Relaxed point defects in Zn3TeSe2 (Cc)

Each is one defect in a periodic cell, named by the atoms that it adds and removes. Nearby atoms may have rearranged, and its site needn't be the most stable one. Unless it was free, the lattice is the bulk crystal's, which may come from another functional.

One interstitial Ag atom (AgSe16Te8Zn24, net moment 0.8 μB), relaxed in r2SCAN+rVV10 with the lattice free:
49
Lattice="5.9281 6.1439 -6.7256 5.9433 -6.176 -6.7417 -8.3166 -18.4784 -6.7625" pbc="T T T"
Zn 2.507 -15.512 -16.902
Se 1.241 -17.44 -16.046
Te 1.288 -13.384 -15.99
Se 4.805 -11.296 -15.948
Zn -2.331 -23.585 -13.546
Zn 1.099 -17.419 -13.455
Zn -2.21 -15.296 -13.512
Zn 4.768 -11.32 -13.475
Zn 8.311 -5.126 -13.515
Zn -2.284 -19.618 -13.398
Zn 1.346 -13.428 -13.383
Zn 5.012 -7.353 -13.312
Te 0.128 -11.21 -12.652
Se 7.189 -3.124 -12.657
Se 10.808 -1.02 -12.681
Se -0.01 -19.468 -12.552
Se 0.09 -15.399 -12.598
Se 3.661 -13.345 -12.612
Se 7.295 -7.185 -12.587
Se 3.724 -9.329 -12.533
Zn -3.603 -13.379 -10.29
Zn 7.228 -3.23 -10.199
Zn -3.434 -17.343 -10.061
Zn 0.182 -15.572 -10.122
Zn 3.753 -9.373 -10.081
Zn -0.084 -7.16 -10.089
Zn 0.181 -11.111 -10.042
Zn 7.213 1.123 -10.009
Zn 3.685 -5.051 -9.919
Se -4.732 -15.397 -9.375
Te -0.996 -13.362 -9.329
Te 2.43 -7.245 -9.267
Te 6.027 -1.087 -9.25
Se 2.485 -11.311 -9.249
Se -1.137 -9.21 -9.244
Se 6.032 -5.163 -9.247
Se 2.463 -3.046 -9.222
Ag -3.289 -13.132 -7.676
Zn -4.583 -15.201 -6.802
Zn -1.045 -9.091 -6.785
Zn 2.53 -2.987 -6.751
Zn 2.529 -7.304 -6.668
Te 1.301 -5.124 -5.887
Se 4.837 -3.134 -5.884
Te 4.835 1.066 -5.901
Te -2.24 -11.207 -5.813
Zn -2.371 -7.172 -3.399
Zn 1.205 -1.01 -3.37
Se 0.115 -3.022 -2.486

One interstitial H atom (HSe16Te8Zn24, charge +1), loosely relaxed in r2SCAN+rVV10:
49
Lattice="-5.899 6.1391 6.684 -5.899 -6.1391 6.684 8.2769 6.1391 6.679" pbc="T T T"
Zn -1.213 -0.991 3.313
Se 1.228 3.108 3.823
Se -2.29 1.034 4.188
H 1.016 3.217 5.293
Zn -2.397 1.078 6.642
Zn -5.786 3.203 6.662
Zn -5.764 -1.101 6.795
Zn -2.249 4.976 6.781
Zn 4.872 5.058 6.808
Zn 1.379 3.231 7.433
Se -3.428 -0.98 7.511
Te 0.084 1.038 7.531
Se 7.187 5.145 7.541
Se -3.487 3.044 7.554
Se 3.728 3.04 7.612
Se 0.066 5.206 7.581
Zn -7.115 -3.17 9.872
Zn -3.499 -0.872 9.953
Zn -3.403 2.978 10.015
Zn 0.154 9.123 10.013
Zn -6.956 1.163 10.131
Zn 3.731 2.966 10.093
Zn -0.025 5.176 10.066
Zn -3.358 7.163 10.082
Zn 3.656 7.304 10.143
Zn 0.115 1.143 10.159
Te -8.168 -1.03 10.874
Te -1.091 -1.045 10.898
Se -4.639 1.048 10.893
Se 2.449 1.031 10.868
Se -8.152 3.135 10.911
Se -1.104 3.135 10.864
Te -4.651 5.089 10.89
Te 2.459 5.108 10.877
Se -1.091 7.203 10.91
Se 2.444 9.278 10.886
Zn 2.353 1.014 13.324
Zn -1.05 3.209 13.317
Zn -4.69 1.061 13.351
Zn -8.091 3.203 13.364
Zn -1.169 7.131 13.366
Zn -4.558 4.993 13.483
Se 1.259 3.046 14.135
Te -9.338 1.058 14.181
Te -2.247 1.085 14.23
Se -5.807 3.043 14.243
Se -2.258 5.134 14.236
Te 1.293 7.209 14.221
Zn -2.368 5.143 16.7

One interstitial H atom (HSe16Te8Zn24, charge -1), loosely relaxed in r2SCAN+rVV10:
49
Lattice="-5.899 6.1391 6.684 -5.899 -6.1391 6.684 8.2769 6.1391 6.679" pbc="T T T"
Zn -1.063 -1.012 3.357
Zn -0.9 2.997 3.369
Se -2.174 1.038 4.157
Se 1.388 3.282 4.152
Zn -2.353 1.043 6.617
Zn -5.781 3.21 6.646
Zn 1.329 3.191 6.59
Zn -5.875 -5.105 6.676
Zn -5.772 -1.136 6.788
Zn -2.232 5.03 6.795
Zn 4.879 4.996 6.865
Se -3.484 3.057 7.44
Se -3.443 -1.001 7.452
Te 0.134 1.052 7.515
Se 3.62 3.031 7.563
Se 0.079 5.091 7.589
Se 7.211 5.149 7.559
H -2.487 1.027 9.367
Zn -3.274 -0.48 9.863
Zn -3.151 2.491 9.86
Zn 3.683 2.998 10.021
Zn -0.02 5.141 10.046
Zn 0.145 9.08 10.047
Zn 0.187 1.152 10.149
Zn 3.771 7.295 10.129
Zn -7.053 1.159 10.164
Zn -3.49 7.3 10.212
Te -4.49 4.953 10.809
Te -8.18 -1.069 10.875
Se 2.52 1.03 10.892
Se -8.197 3.171 10.884
Te 2.47 5.142 10.87
Se -1.11 7.164 10.897
Se 2.468 9.233 10.867
Te -0.97 -1.056 10.965
Se -4.82 1.047 11.049
Se -0.993 3.126 10.973
Zn -8.111 3.185 13.349
Zn -1.002 3.197 13.418
Zn -4.572 4.998 13.395
Zn -1.167 7.171 13.361
Zn -4.798 1.019 13.466
Te -2.268 1.056 14.222
Se -2.26 5.141 14.233
Te 1.3 7.204 14.234
Te -9.321 1.073 14.259
Se 1.306 3.034 14.254
Se -5.827 3.071 14.278
Zn -2.36 5.116 16.69

One interstitial H atom (HSe32Te16Zn48, atomic moments summing to 0.6 μB), relaxed in r2SCAN+rVV10:
97
Lattice="4.7101 0 -13.3655 -14.1759 0 0.005 -7.0879 12.2782 0.0025" pbc="T T T"
Zn -9.485 1.014 -13.353
Zn -5.774 3.189 -13.351
Zn 1.318 3.19 -13.353
Zn -9.322 9.333 -13.35
Zn -9.302 5.015 -13.222
Zn -2.248 5.066 -13.228
Zn -12.869 11.137 -13.214
Zn -5.835 11.146 -13.225
Te -7.012 1.061 -12.48
Te 0.067 1.074 -12.482
Se -10.548 3.046 -12.478
Se -3.468 3.066 -12.485
Se -6.974 5.147 -12.483
Se 0.081 5.125 -12.483
Te -10.539 7.196 -12.475
Te -3.398 7.317 -12.535
Se -7.022 9.156 -12.476
Se -10.539 11.289 -12.484
Se -14.025 9.122 -12.433
Se -3.539 11.31 -12.439
Zn -10.494 2.972 -10.012
Zn -3.41 2.97 -10.019
Zn -7.095 5.135 -10.024
Zn -0.013 5.135 -10.023
Zn -14.03 9.098 -9.98
Zn -6.955 9.108 -10.011
Zn -10.644 11.28 -10.025
Zn -3.577 11.28 -9.992
Zn -6.965 1.15 -9.881
Zn 0.124 1.157 -9.882
Zn -10.509 7.288 -9.875
Zn -3.397 7.323 -9.937
Te -4.622 5.123 -9.182
Se -4.639 1.027 -9.145
Se 2.446 1.039 -9.135
Se -8.189 3.132 -9.136
Se -1.108 3.131 -9.136
Te -11.731 5.098 -9.134
Se -8.183 7.16 -9.144
Se -1.093 7.159 -9.136
Se -11.726 9.273 -9.129
Se -4.653 9.264 -9.134
Te -15.278 11.235 -9.143
Te -8.184 11.242 -9.144
Zn -11.827 1.016 -6.676
Zn -4.737 1.01 -6.684
Zn -8.131 3.184 -6.668
Zn -1.044 3.18 -6.67
Zn -15.372 7.148 -6.674
Zn -8.283 7.148 -6.686
Zn -11.678 9.325 -6.668
Zn -4.587 9.319 -6.671
Zn -4.586 4.999 -6.584
Zn -11.688 5 -6.536
Zn -15.232 11.137 -6.542
Zn -8.139 11.143 -6.547
Te -9.366 1.053 -5.798
Te -2.28 1.052 -5.799
Se -12.916 3.023 -5.79
Se -5.819 3.03 -5.81
Se -9.363 5.126 -5.8
Se -2.275 5.122 -5.802
Te -12.911 7.196 -5.795
Te -5.818 7.181 -5.825
Se -16.459 9.16 -5.792
Se -9.373 9.163 -5.817
Se -12.909 11.266 -5.797
Se -5.814 11.267 -5.81
Zn -9.343 9.098 -3.362
Zn -12.856 2.966 -3.325
Zn -5.766 2.966 -3.337
Zn -9.46 5.132 -3.341
Zn -2.373 5.131 -3.343
Zn -16.397 9.108 -3.326
Zn -13.004 11.273 -3.337
Zn -5.929 11.267 -3.348
Zn -9.323 1.151 -3.199
Zn -2.233 1.151 -3.2
Zn -12.866 7.286 -3.196
Zn -5.769 7.266 -3.233
Se -6.998 1.025 -2.463
Se 0.089 1.022 -2.458
Se -10.551 3.125 -2.453
Se -3.464 3.126 -2.455
Te -14.089 5.097 -2.455
Te -6.999 5.093 -2.465
Se -10.543 7.157 -2.462
Se -3.453 7.161 -2.468
Se -7.03 9.232 -2.539
Se -14.094 9.266 -2.451
Te -17.638 11.231 -2.452
Te -10.544 11.234 -2.458
H -20.161 10.911 -0.594
Zn -6.838 9.499 -0.055
Zn -7.102 1.048 -0.002
Zn -17.697 7.121 -0.008
Zn -10.589 7.173 0.002

One interstitial Li atom (LiSe32Te16Zn48, charge +1), relaxed in r2SCAN+rVV10:
97
Lattice="4.7101 0 -13.3655 -14.1759 0 0.005 -7.0879 12.2782 0.0025" pbc="T T T"
Zn -2.368 1.011 -13.36
Zn -5.934 7.14 -13.357
Zn -9.312 4.967 -13.243
Zn -2.255 4.995 -13.237
Zn -12.885 11.127 -13.223
Zn -5.796 11.143 -13.222
Te -7.007 1.047 -12.485
Te 0.081 1.054 -12.484
Se -10.56 3.013 -12.487
Se -3.476 3.011 -12.485
Se -7.007 5.117 -12.484
Se 0.073 5.122 -12.49
Te -10.561 7.181 -12.491
Te -3.475 7.192 -12.486
Se -14.116 9.156 -12.485
Se -7.051 9.159 -12.452
Se -10.537 11.232 -12.461
Se -3.474 11.255 -12.483
Li -9.338 9.255 -10.849
Zn -10.48 2.917 -10.033
Zn -3.406 2.997 -10.032
Zn -7.103 5.14 -10.037
Zn -0.047 5.122 -10.041
Zn -14.04 9.099 -10.032
Zn -3.531 11.285 -10.036
Zn -10.708 11.398 -9.961
Zn -6.991 1.169 -9.894
Zn 0.141 1.175 -9.903
Zn -3.395 7.27 -9.893
Zn -6.813 9.11 -9.94
Zn -10.596 7.136 -9.842
Se -8.207 7.192 -9.161
Se -11.701 9.261 -9.163
Se 2.45 1.005 -9.136
Se -4.669 1.088 -9.118
Se -8.198 3.145 -9.131
Se -1.115 3.118 -9.13
Te -11.776 4.996 -9.112
Te -4.653 5.105 -9.138
Se -1.079 7.16 -9.142
Se -4.578 9.268 -9.106
Te -15.254 11.232 -9.14
Te -8.181 11.241 -9.124
Zn -11.819 1.01 -6.666
Zn -4.744 1.025 -6.651
Zn -8.135 3.186 -6.661
Zn -1.049 3.185 -6.66
Zn -15.372 7.143 -6.674
Zn -8.288 7.164 -6.671
Zn -11.661 9.327 -6.668
Zn -4.582 9.324 -6.632
Zn -11.683 4.976 -6.502
Zn -4.603 4.999 -6.539
Zn -15.231 11.145 -6.543
Zn -8.145 11.134 -6.497
Te -9.362 1.054 -5.794
Te -2.28 1.05 -5.792
Se -12.922 3.008 -5.78
Se -5.833 3.028 -5.783
Se -9.359 5.133 -5.798
Se -2.28 5.123 -5.801
Te -12.901 7.191 -5.823
Te -5.83 7.192 -5.801
Se -16.449 9.16 -5.798
Se -9.373 9.161 -5.779
Se -12.903 11.261 -5.809
Se -5.818 11.265 -5.79
Zn -12.988 11.296 -3.352
Zn -12.858 2.948 -3.314
Zn -5.773 2.957 -3.316
Zn -9.464 5.13 -3.336
Zn -2.382 5.116 -3.347
Zn -16.428 9.091 -3.343
Zn -9.311 9.089 -3.316
Zn -5.918 11.264 -3.329
Zn -9.326 1.146 -3.196
Zn -2.235 1.137 -3.19
Zn -12.848 7.258 -3.231
Zn -5.786 7.279 -3.2
Se 0.089 1.009 -2.454
Se -10.554 3.122 -2.454
Se -3.466 3.113 -2.454
Te -14.095 5.089 -2.465
Te -7.007 5.09 -2.46
Se -3.457 7.147 -2.465
Se -14.092 9.254 -2.536
Se -7.007 9.256 -2.454
Se -7.003 1.012 -2.449
Se -10.545 7.155 -2.446
Te -17.628 11.227 -2.448
Te -10.545 11.22 -2.449
Zn -14.047 9.301 -0.153
Zn -14.181 0.997 0.003
Zn -10.487 3.177 0.004
Zn -3.4 3.185 0.001
Zn -17.762 7.152 -0.012
Zn -6.956 9.319 0.004

One interstitial Na atom (NaSe32Te16Zn48, charge +1), relaxed in r2SCAN+rVV10:
97
Lattice="4.7101 0 -13.3655 -14.1759 0 0.005 -7.0879 12.2782 0.0025" pbc="T T T"
Zn -9.472 0.996 -13.357
Zn -5.783 3.183 -13.355
Zn 1.305 3.182 -13.356
Zn -5.929 7.143 -13.355
Zn -2.246 9.319 -13.356
Zn -9.314 4.953 -13.247
Zn -2.259 4.996 -13.231
Zn -12.889 11.136 -13.218
Zn -5.793 11.144 -13.219
Te -7.011 1.053 -12.48
Te 0.076 1.052 -12.475
Se -10.565 3.008 -12.482
Se -3.482 3.016 -12.481
Se -7.013 5.124 -12.479
Se 0.065 5.118 -12.485
Te -10.589 7.143 -12.505
Te -3.472 7.191 -12.477
Se -14.114 9.159 -12.483
Se -7.031 9.16 -12.466
Se -10.548 11.256 -12.465
Se -3.472 11.255 -12.478
Na -9.346 9.245 -10.823
Zn -10.475 2.911 -10.032
Zn -3.412 3.01 -10.03
Zn -7.102 5.145 -10.03
Zn -0.07 5.125 -10.041
Zn -14.044 9.109 -10.029
Zn -3.525 11.294 -10.033
Zn -7 1.176 -9.889
Zn 0.147 1.197 -9.893
Zn -3.387 7.27 -9.887
Zn -6.769 9.116 -9.915
Zn -10.711 11.448 -9.923
Zn -10.642 7.087 -9.824
Se 2.454 1.007 -9.131
Se -4.685 1.122 -9.094
Se -1.127 3.125 -9.125
Se -8.2 3.152 -9.126
Te -11.804 4.961 -9.101
Te -4.653 5.114 -9.13
Se -8.209 7.18 -9.145
Se -1.074 7.169 -9.138
Se -11.718 9.263 -9.146
Se -4.546 9.273 -9.086
Te -15.253 11.239 -9.135
Te -8.153 11.282 -9.082
Zn -11.821 1.011 -6.665
Zn -8.139 3.191 -6.658
Zn -1.049 3.19 -6.658
Zn -15.372 7.145 -6.672
Zn -8.295 7.163 -6.665
Zn -11.667 9.328 -6.659
Zn -4.745 1.038 -6.627
Zn -4.582 9.328 -6.613
Zn -11.686 4.972 -6.493
Zn -4.605 5.006 -6.531
Zn -15.231 11.149 -6.539
Zn -8.141 11.143 -6.467
Te -9.364 1.058 -5.792
Te -2.279 1.062 -5.779
Se -12.925 3.005 -5.774
Se -5.839 3.04 -5.775
Se -9.364 5.133 -5.79
Se -2.281 5.128 -5.8
Te -12.903 7.188 -5.823
Te -5.837 7.197 -5.797
Se -16.447 9.163 -5.797
Se -9.376 9.164 -5.775
Se -12.903 11.267 -5.806
Se -5.813 11.269 -5.772
Zn -12.987 11.305 -3.353
Zn -12.858 2.944 -3.311
Zn -5.774 2.967 -3.31
Zn -9.467 5.128 -3.327
Zn -2.383 5.118 -3.345
Zn -16.439 9.094 -3.346
Zn -9.315 9.093 -3.31
Zn -5.918 11.268 -3.313
Zn -9.325 1.148 -3.195
Zn -2.237 1.144 -3.183
Zn -12.845 7.252 -3.233
Zn -5.793 7.283 -3.199
Se -14.095 9.253 -2.566
Te -14.094 5.085 -2.468
Te -7.01 5.095 -2.454
Se -3.464 7.148 -2.47
Se -7.003 1.021 -2.448
Se 0.085 1.011 -2.445
Se -10.556 3.12 -2.447
Se -3.469 3.119 -2.446
Se -10.546 7.154 -2.443
Se -7.011 9.259 -2.448
Te -17.629 11.231 -2.441
Te -10.546 11.227 -2.446
Zn -14.07 9.291 -0.193
Zn -7.084 1.021 0.004
Zn -17.78 7.146 -0.019

One interstitial F atom (FSe16Te8Zn24, charge +1), relaxed in r2SCAN+rVV10:
49
Lattice="-5.899 6.1391 6.684 -5.899 -6.1391 6.684 8.2769 6.1391 6.679" pbc="T T T"
Zn -1.351 -0.931 3.341
Se -2.388 1.12 4.089
Se 1.231 3.299 4.176
Zn -2.378 0.943 6.511
Zn 1.346 3.225 6.633
Zn -5.745 3.171 6.679
Zn -5.766 -1.134 6.774
Zn -2.218 4.983 6.798
Zn 4.917 4.999 6.779
Te 0.155 0.952 7.311
Se -3.4 2.936 7.388
Se -3.439 -1.016 7.508
Se 3.635 3.044 7.521
Se 0.1 5.116 7.523
Se 7.228 5.117 7.58
F -4.228 4.464 9.726
Zn -3.246 2.727 9.792
Zn -6.966 -3.106 9.97
Zn -3.547 -0.882 9.962
Zn 3.698 3.012 9.99
Zn 0.009 5.138 9.967
Zn 0.192 1.107 10.134
Zn -6.959 1.202 10.108
Zn 3.565 7.351 10.084
Zn 0.114 9.064 10.053
Zn -3.408 7.498 10.184
Te -1.079 -1.029 10.84
Se 2.494 1.043 10.844
Se -1.071 3.097 10.796
Te -8.149 -0.984 10.896
Se -4.649 1.108 10.879
Se -8.187 3.146 10.904
Te 2.451 5.125 10.858
Se -1.115 7.127 10.892
Se 2.403 9.313 10.891
Te -4.91 5.62 11.359
Zn -4.694 0.98 13.333
Zn 2.363 1.005 13.333
Zn -0.986 3.13 13.297
Zn -1.176 7.18 13.344
Zn -8.175 3.128 13.372
Zn -4.41 4.698 13.74
Te -2.24 1.039 14.176
Se 1.293 3.024 14.189
Te 1.292 7.191 14.202
Te -9.377 0.99 14.289
Se -5.866 2.912 14.278
Se -2.136 5.093 14.251
Zn -2.318 5.131 16.716

One interstitial F atom (FSe16Te8Zn24, atomic moments summing to 0.7 μB), relaxed in r2SCAN+rVV10:
49
Lattice="-5.899 6.1391 6.684 -5.899 -6.1391 6.684 8.2769 6.1391 6.679" pbc="T T T"
Zn -1.235 -1.003 3.285
Zn -1.061 2.992 3.316
Se -2.341 1.033 4.067
Se 1.237 3.254 4.196
Zn -2.277 0.849 6.49
Zn -5.887 -5.139 6.687
Zn -5.698 3.15 6.65
Zn 1.327 3.198 6.66
Zn -5.76 -1.149 6.79
Zn -2.228 4.928 6.799
Zn 4.896 4.986 6.791
Se -3.356 2.828 7.288
Se -3.435 -1.045 7.527
Se 3.628 3.033 7.543
Se 0.096 5.134 7.53
Te 0.113 1.067 7.593
F -4.114 4.464 9.347
Zn -3.259 2.78 9.746
Zn -3.559 -0.904 9.996
Zn 3.688 2.989 10.01
Zn -0.029 5.159 9.987
Zn 0.108 9.111 10.033
Zn -6.955 1.175 10.111
Zn 3.599 7.333 10.11
Zn 0.128 1.208 10.203
Zn -3.432 7.411 10.173
Te -8.156 -1.009 10.889
Te -1.089 -1.01 10.876
Se -4.637 1.127 10.865
Se 2.464 1.054 10.894
Se -8.187 3.129 10.884
Se -1.14 3.175 10.894
Te 2.438 5.117 10.87
Se -1.113 7.173 10.893
Se 2.411 9.304 10.867
Te -4.897 5.549 11.252
Zn -4.71 1.018 13.33
Zn -8.157 3.119 13.358
Zn -1.024 3.174 13.372
Zn -1.174 7.174 13.351
Zn -4.537 4.938 13.729
Te -2.249 1.039 14.196
Se 1.287 3.016 14.211
Te 1.304 7.188 14.198
Se 1.328 11.226 14.207
Te -9.332 0.988 14.264
Se -5.844 2.982 14.256
Se -2.206 5.129 14.267
Zn -2.345 5.165 16.729

One interstitial F atom (FSe32Te16Zn48, charge -1), relaxed in r2SCAN+rVV10:
97
Lattice="4.7101 0 -13.3655 -14.1759 0 0.005 -7.0879 12.2782 0.0025" pbc="T T T"
Zn -9.479 1.022 -13.356
Zn -2.39 1.019 -13.357
Zn -5.923 7.152 -13.357
Zn -9.31 9.35 -13.358
Zn -5.781 3.187 -13.344
Zn -12.882 11.187 -13.262
Zn -9.315 4.991 -13.245
Zn -2.269 4.991 -13.239
Zn -5.797 11.136 -13.218
Zn -13.033 7.171 -13.122
Se -14.173 9.27 -12.564
Te 0.071 1.04 -12.476
Te -7.02 1.074 -12.473
Se -10.566 3.029 -12.473
Se -3.486 3.02 -12.467
Se -7.001 5.128 -12.474
Se 0.042 5.051 -12.54
Te -10.479 7.195 -12.529
Te -3.465 7.198 -12.481
Se -7.013 9.163 -12.471
Se -10.563 11.276 -12.477
Se -3.482 11.283 -12.478
F -13.046 7.196 -10.793
Zn 0.086 5.358 -10.085
Zn -13.965 8.906 -10.091
Zn -10.486 2.923 -9.999
Zn -3.36 2.982 -9.994
Zn -7.135 5.135 -10.007
Zn -6.978 9.101 -10
Zn -10.638 11.293 -10.003
Zn -3.519 11.254 -10.006
Zn -6.966 1.104 -9.863
Zn 0.117 1.198 -9.872
Zn -10.627 7.282 -9.934
Zn -3.49 7.285 -9.873
Se -1.056 3.213 -9.172
Se -8.23 7.164 -9.163
Te -15.218 11.144 -9.176
Se -4.63 1.046 -9.139
Se 2.447 0.992 -9.144
Se -8.185 3.101 -9.132
Te -11.681 5.032 -9.09
Te -4.672 5.077 -9.138
Se -11.701 9.316 -9.083
Se -4.678 9.275 -9.125
Te -8.172 11.261 -9.144
Se -1.234 7.168 -9.035
Zn -11.829 1.015 -6.68
Zn -4.735 1.014 -6.68
Zn -8.137 3.188 -6.67
Zn -1.043 3.201 -6.723
Zn -8.279 7.157 -6.713
Zn -4.59 9.315 -6.662
Zn -15.419 7.154 -6.612
Zn -11.675 9.337 -6.65
Zn -15.224 11.128 -6.585
Zn -11.683 4.988 -6.516
Zn -4.598 4.996 -6.539
Zn -8.149 11.135 -6.55
Te -9.359 1.048 -5.823
Te -2.266 1.062 -5.819
Se -12.928 3.014 -5.782
Se -5.834 3.021 -5.789
Se -9.354 5.136 -5.789
Se -2.287 5.103 -5.764
Te -12.918 7.189 -5.801
Te -5.824 7.186 -5.791
Se -16.473 9.187 -5.755
Se -9.37 9.158 -5.789
Se -12.914 11.278 -5.786
Se -5.825 11.266 -5.802
Zn -12.86 2.961 -3.324
Zn -5.768 2.967 -3.325
Zn -9.46 5.133 -3.336
Zn -2.409 5.167 -3.308
Zn -16.43 9.076 -3.291
Zn -9.319 9.104 -3.332
Zn -13.012 11.271 -3.334
Zn -5.922 11.268 -3.343
Zn -2.232 1.145 -3.225
Zn -9.315 1.16 -3.232
Zn -12.871 7.286 -3.205
Zn -5.732 7.28 -3.186
Se -7.001 1.025 -2.455
Se 0.087 1.016 -2.458
Se -10.552 3.124 -2.451
Se -3.462 3.115 -2.467
Te -14.097 5.092 -2.473
Te -7.001 5.1 -2.466
Se -10.547 7.159 -2.455
Se -14.103 9.267 -2.458
Se -7.017 9.252 -2.484
Te -10.547 11.238 -2.456
Te -17.63 11.254 -2.483
Se -3.451 7.164 -2.36
Zn -3.403 3.155 -0.007
Zn -6.987 9.352 -0.031

One interstitial C atom (CSe16Te8Zn24, charge +2), loosely relaxed in r2SCAN+rVV10:
49
Lattice="-5.899 6.1391 6.684 -5.899 -6.1391 6.684 8.2769 6.1391 6.679" pbc="T T T"
Zn -1.111 -1.032 3.309
C 1.857 3.136 3.804
Se -2.352 0.911 4.221
Se 0.429 3.082 4.787
Zn -2.403 1.055 6.697
Zn -5.769 3.18 6.66
Zn -5.75 -1.11 6.808
Zn 4.887 5.023 6.821
Zn -2.277 4.998 6.882
Zn 1.384 3.268 7.437
Se -3.415 -1.024 7.497
Te 0.118 1.008 7.536
Se 7.202 5.119 7.538
Se -3.482 3.03 7.565
Se 3.728 3.017 7.609
Se 0.047 5.233 7.638
Zn -7.651 -3.242 9.732
Zn -3.441 -1.118 9.921
Zn -3.415 2.945 10.031
Zn 0.238 9.098 9.985
Zn -6.849 1.159 10.124
Zn 3.793 2.933 10.079
Zn -0.022 5.147 10.105
Zn 3.599 7.212 10.133
Zn -3.259 7.417 10.111
Zn 0.144 1.128 10.198
Te -4.54 5.183 10.847
Te -1.024 -1.092 10.899
Te -8.161 -0.994 10.93
Se -4.551 0.923 10.865
Se 2.496 0.997 10.875
Se -8.089 3.104 10.898
Se -1.1 3.099 10.85
Te 2.46 5.023 10.894
Se -1.007 7.207 10.921
Se 2.505 9.245 10.89
Zn -4.678 1.034 13.313
Zn 2.352 0.978 13.34
Zn -8.045 3.199 13.335
Zn -1.062 3.168 13.291
Zn -4.512 4.966 13.432
Zn -1.146 7.123 13.366
Se 1.254 3.025 14.136
Te -2.238 1.043 14.223
Te -9.352 1.113 14.202
Se -5.766 3.032 14.212
Se -2.22 5.115 14.227
Te 1.313 7.187 14.225
Zn -2.386 5.112 16.665

One interstitial C atom (CSe16Te8Zn24, charge +4), relaxed in r2SCAN+rVV10:
49
Lattice="-5.899 6.1391 6.684 -5.899 -6.1391 6.684 8.2769 6.1391 6.679" pbc="T T T"
Zn -1.207 -1.064 3.382
Zn -1.068 3.004 3.353
Se 1.257 3.128 4.14
Se -2.181 1.015 4.21
Zn -2.839 1.014 6.499
Zn 1.11 3.461 6.481
Zn 5.139 5.498 6.593
Zn -5.684 -1.167 6.729
Zn -5.702 3.191 6.662
Zn -2.251 5.042 6.764
Zn -5.9 -5.136 6.882
Se -3.382 -1.046 7.547
Te 0.351 1.028 7.517
C 2.422 1.027 7.604
Se 3.366 2.645 7.6
Se -3.4 3.056 7.563
Se 0.042 5.225 7.575
Zn -3.579 -0.981 9.992
Zn -3.415 2.917 10.012
Zn 0.056 5.148 10.024
Zn 0.208 9.048 10.063
Zn -6.934 1.136 10.184
Zn -3.402 7.277 10.198
Zn 3.79 7.304 10.172
Zn 0.17 1.122 10.253
Zn 3.697 2.9 10.273
Te -1.084 -1.09 10.809
Se -1.078 3.126 10.78
Te 2.518 5.118 10.818
Te -8.187 -1.022 10.859
Se -4.615 1.009 10.884
Se -8.169 3.078 10.911
Te -4.608 5.069 10.851
Se -1.075 7.142 10.871
Se 2.481 9.222 10.897
Se 2.418 1.029 11.086
Zn -0.723 2.804 13.102
Zn -0.79 7.197 13.218
Zn -4.722 1.005 13.288
Zn -4.732 4.646 13.339
Zn -8.148 3.117 13.353
Te -9.339 1.031 14.295
Te -2.284 1.15 14.261
Se -5.889 2.876 14.303
Se 1.321 3.086 14.261
Se -2.544 5.544 14.336
Te 1.473 7.167 14.277
Se 1.314 11.204 14.295
Zn -2.415 5.174 16.974

One interstitial C atom (CSe16Te8Zn24, atomic moments summing to 1.2 μB), loosely relaxed in r2SCAN+rVV10:
49
Lattice="-5.899 6.1391 6.684 -5.899 -6.1391 6.684 8.2769 6.1391 6.679" pbc="T T T"
Zn -0.985 2.935 3.31
Zn -1.22 -1.012 3.794
Se 1.299 3.119 4.238
Se -2.269 1.097 4.351
Zn -5.671 -5.252 6.564
Zn -5.532 3.319 6.574
Zn 1.277 3.128 6.693
Zn 4.498 4.986 6.748
Zn -2.334 0.997 6.791
Zn -2.13 4.994 6.805
Zn -5.788 -1.129 6.853
C -6.151 5.143 7.009
Se -3.453 -1.015 7.597
Te 0.146 0.98 7.587
Se 3.566 2.934 7.561
Se -3.321 3.032 7.615
Se 0.169 5.122 7.572
Se 6.544 5.167 8.076
Zn -3.495 -1.014 10.049
Zn 3.747 2.982 10.022
Zn 0.054 5.132 10.031
Zn 0.213 9.083 10.048
Zn -6.887 1.162 10.136
Zn -3.345 2.953 10.059
Zn 3.735 7.251 10.137
Zn 0.203 1.16 10.178
Zn -3.357 7.296 10.217
Se 2.549 1.022 10.806
Se 2.532 9.237 10.817
Te -8.089 -1.052 10.878
Te -1.011 -1.049 10.91
Se -4.574 1.019 10.915
Se -1.032 3.121 10.913
Te -4.576 5.09 10.922
Te 2.517 5.089 10.917
Se -1.021 7.157 10.913
Se -8.174 3.038 11.047
Zn -4.769 1.053 13.364
Zn -0.893 3.149 13.374
Zn -1.056 7.17 13.372
Zn -8.081 3.194 13.497
Zn -4.441 4.986 13.519
Te -2.32 1.13 14.221
Se 1.401 2.908 14.21
Se -2.111 5.115 14.216
Te 1.408 7.322 14.214
Te -9.201 1.034 14.315
Se -5.763 3.072 14.274
Zn -2.277 5.113 16.668

One interstitial C atom (CSe16Te8Zn24, charge -2), loosely relaxed in r2SCAN+rVV10:
49
Lattice="-5.899 6.1391 6.684 -5.899 -6.1391 6.684 8.2769 6.1391 6.679" pbc="T T T"
Zn -1.137 -0.991 3.346
Zn 2.279 1.61 3.479
C 1.258 3.264 3.599
Se -2.154 1.134 4.068
Se 0.906 4.063 5.351
Zn -2.273 1.1 6.516
Zn -5.755 3.139 6.644
Zn -5.712 -1.192 6.77
Zn 4.864 4.904 6.805
Zn -2.162 5.009 6.771
Se -3.334 -0.976 7.281
Zn 1.354 3.094 7.379
Se -3.439 3.035 7.472
Se 7.205 5.082 7.531
Te 0.084 0.887 7.658
Se 3.742 2.954 7.781
Se -0.046 5.173 7.977
Zn -3.641 -1.3 9.668
Zn -6.532 -3.133 9.79
Zn -3.445 3.052 9.956
Zn 0.146 9.079 9.971
Zn -6.895 1.104 10.131
Zn 3.759 7.278 10.119
Zn 3.752 2.921 10.21
Zn 0.043 1.035 10.256
Zn -0.13 5.243 10.354
Se -4.532 1.023 10.665
Te -8.117 -1.096 10.832
Te -1.191 -1.152 10.896
Se 2.432 0.964 10.888
Se -8.087 3.1 10.898
Se -1.147 3.084 10.915
Te 2.469 5.117 10.877
Te -4.567 5.233 10.87
Se 2.46 9.227 10.857
Se -1.231 7.288 10.991
Zn -4.671 0.552 13.111
Zn 2.392 0.984 13.342
Zn -1.116 3.112 13.349
Zn -8.013 3.118 13.352
Zn -4.615 4.858 13.45
Zn -1.186 7.123 13.415
Se 1.218 3.001 14.063
Te -2.28 0.946 14.198
Te -9.336 1.049 14.22
Se -5.721 2.805 14.176
Se -2.288 5.081 14.231
Te 1.317 7.128 14.197
Zn -2.296 5.111 16.703
